Relaxed surfaces of AgLiCl2 (R-3m)

Miller indices refer to the conventional cell with roughly a = 3.7 Å, c = 18.8 Å. A slab's termination, or an adsorbate's site, needn't be the most stable one. Unless it was free, the lattice is the bulk crystal's, which may come from another functional.

A (10-14) slab (6 Ag, 12 Cl and 6 Li atoms), relaxed in r2SCAN:
24
Lattice="3.7495 0 0 0 7.655 0 0 0 27.956" pbc="T T F"
Cl 0.852 4.135 7.006
Cl 3.665 0.07 7.365
Ag 2.618 2.371 7.415
Li 1.798 6.26 7.524
Ag 0.004 3.925 9.738
Cl 1.97 5.941 9.927
Li 3.722 0.167 9.978
Cl 1.823 1.92 10.075
Cl 0 0.187 12.539
Li 1.867 2.02 12.663
Cl 3.741 3.777 12.683
Ag 1.859 5.8 12.686
Ag 0.005 0.003 15.261
Cl 1.873 2.025 15.264
Li 3.747 3.782 15.284
Cl 1.864 5.616 15.408
Cl 0.041 3.882 17.872
Li 1.892 5.636 17.969
Cl 3.643 7.516 18.02
Ag 1.86 1.878 18.209
Li 0.066 7.198 20.423
Ag 2.996 3.431 20.532
Cl 1.948 5.732 20.582
Cl 1.012 1.668 20.941

A (10-11) slab (10 Ag, 20 Cl and 10 Li atoms), relaxed in r2SCAN with the first 18 atoms held:
40
Lattice="6.6738 0 0 2.1065 7.197 0 0 0 30.4023" pbc="T T F"
Cl 3.388 2.915 11.951
Cl 4.441 6.514 11.951
Li 4.39 0.668 12.776
Li 5.443 4.267 12.776
Cl 6.446 2.02 13.601
Cl 7.499 5.619 13.601
Ag 2.107 3.29 14.376
Ag 3.16 6.889 14.376
Cl 3.388 0.962 15.151
Cl 4.441 4.56 15.151
Li 5.443 2.314 15.976
Li 6.497 5.912 15.976
Cl 6.446 0.067 16.801
Cl 7.499 3.665 16.801
Ag 2.107 1.337 17.577
Ag 3.16 4.935 17.577
Cl 4.441 2.607 18.352
Cl 5.494 6.205 18.352
Cl 6.961 5.659 7.164
Ag 1.275 3.542 7.966
Ag 2.241 6.898 8.025
Cl 2.025 1.233 8.479
Cl 3.733 4.634 8.736
Li 5.71 5.995 9.245
Li 4.559 2.739 9.91
Cl 5.271 0.439 10.314
Cl 6.619 3.941 10.51
Ag 2.22 5.353 10.978
Ag 1.094 1.536 11.137
Li 6.394 3.996 19.086
Li 5.399 0.364 19.239
Cl 1.84 5.308 20.012
Cl 0.825 1.681 20.052
Ag 4.207 6.704 20.683
Ag 2.999 2.859 21.374
Cl 5.187 4.371 21.408
Cl 4.538 0.617 21.743
Li 6.296 2.332 22.097
Li 7.269 5.368 22.078
Cl 1.33 3.454 23.236

A (01-15) slab (12 Ag, 24 Cl and 12 Li atoms), relaxed in r2SCAN:
48
Lattice="7.499 0 0 1.8747 8.3152 0 0 0 29.1916" pbc="T T F"
Cl 1.408 4.99 7.274
Cl 5.122 5.263 7.795
Ag 2.471 7.045 7.957
Ag 7.187 6.521 8.606
Li 5.448 3.136 8.825
Li 1.657 3.158 8.761
Cl 1.684 0.688 8.886
Cl 5.527 0.665 9.107
Ag 4.004 5.948 10.01
Cl 7.328 3.51 10.239
Cl 3.525 3.275 10.267
Li 7.422 0.916 10.754
Li 3.819 0.874 10.913
Cl 1.972 6.761 11.49
Cl 5.763 6.847 11.664
Ag 1.74 4.094 12.196
Ag 5.582 4.108 12.201
Cl 1.843 1.327 12.624
Cl 5.648 1.372 12.685
Li 3.772 7.203 13.281
Li 7.583 7.191 13.345
Cl 3.748 4.707 14.066
Cl 7.505 4.711 14.109
Ag 3.696 1.97 14.565
Ag 7.552 1.98 14.626
Cl 1.877 7.558 15.126
Cl 5.618 7.554 15.083
Li 5.54 5.074 15.847
Li 1.852 5.062 15.911
Cl 5.6 2.578 16.506
Cl 1.907 2.623 16.567
Ag 3.884 8.171 16.996
Ag 7.541 8.157 16.99
Cl 7.36 5.418 17.528
Cl 3.652 5.504 17.702
Li 7.43 3.076 18.279
Li 3.827 3.034 18.437
Cl 0.225 0.674 18.924
Cl 3.921 0.44 18.952
Ag 1.62 6.317 19.181
Cl 5.722 3.285 20.085
Cl 2.066 3.261 20.305
Li 2.092 0.792 20.431
Li 5.801 0.814 20.367
Ag 5.936 5.744 20.585
Ag 3.153 5.22 21.235
Cl 8.001 7.002 21.396
Cl 4.217 7.275 21.917

A (11-26) slab (7 Ag, 14 Cl and 7 Li atoms), relaxed in r2SCAN with the first 10 atoms held:
28
Lattice="6.4943 0 0 2.1648 7.3425 0 0 0 25.8335" pbc="T T F"
Ag 2.165 3.513 11.305
Li 3.247 7.184 11.305
Cl 3.247 1.072 12.036
Cl 4.33 4.997 12.186
Ag 5.412 2.556 12.917
Li 6.494 6.227 12.917
Cl 6.494 0.115 13.648
Cl 7.577 4.039 13.798
Ag 2.165 1.598 14.529
Li 3.247 5.27 14.529
Cl 7.058 3.935 7.294
Ag 2.429 5.281 8.161
Li 1.389 2.021 8.406
Cl 4.149 6.949 8.76
Cl 3.558 2.783 8.944
Ag 5.476 4.603 9.309
Li 4.442 0.843 10.006
Cl 6.578 2.002 10.468
Cl 7.493 5.972 10.578
Cl 5.496 6.482 15.256
Cl 4.246 3.11 15.366
Li 6.381 4.268 15.828
Ag 5.348 0.509 16.525
Cl 0.771 2.329 16.89
Cl 2.345 5.505 17.074
Li 2.94 3.09 17.428
Ag 4.065 7.173 17.672
Cl 3.766 1.176 18.54
